Ti4Au (Fmmm)

This crystal was modelled from Ta4Au (Fmmm; itself a constructed crystal) by replacing Ta by Ti.

Method
r2SCAN: meta-GGA DFT (VASP), gave the structure
PBEsol: plane-wave DFT (VASP), relaxed for itself
PET-OMat-S: machine-learned potential, relaxed for itself

Computing times, on virtual CPUs of a shared Intel Xeon server
Method | k-points | One run
r2SCAN (VASP) | 14×14×14 | 3.6 min on 8 CPUs
PBEsol (VASP) | 14×14×14 | 2.4 min on 6 CPUs
PET-OMat-S | n/a | under 1 s on 1 CPU
One run is the wall time to compute the 5-atom cell from scratch, at fixed geometry with those k-points, plus any analysis of its bands, orbitals and charges, which differs between methods.

The cell's proportions changed by 40% as it relaxed. To within 0.02 Å, the relaxed crystal has the higher symmetry I4/mmm. In a test of crystals so near a higher symmetry, about one in twenty had stopped over 1 meV per atom short of its minimum. The density of states is a broadened average over interpolated bands, and can be 20% or more from the value at the Fermi level itself.

Properties
Method | Formation energy (eV/atom) | Volume per atom (Å³) | Bulk modulus (GPa) | Density of states at E_F (states/eV per atom)
r2SCAN | −0.189 | 17.20 | n/a | 1.19
PBEsol | −0.190 | 16.53 | n/a | 1.27
PET-OMat-S | −0.199 | 17.21 | 110 | n/a

It has no band gap in r2SCAN, and the states at the Fermi level are mainly Ti d.

Stability
At 0 K, PET-OMat-S finds no imaginary vibration in a supercell of 80 atoms.

Structure
Orthorhombic, Fmmm (No. 69), with a = 4.185 Å, b = 4.188 Å, c = 19.629 Å
Ti 8i (0, 0, 0.1970), 8i (0, 0, 0.4012)
Au 4a (0, 0, 0)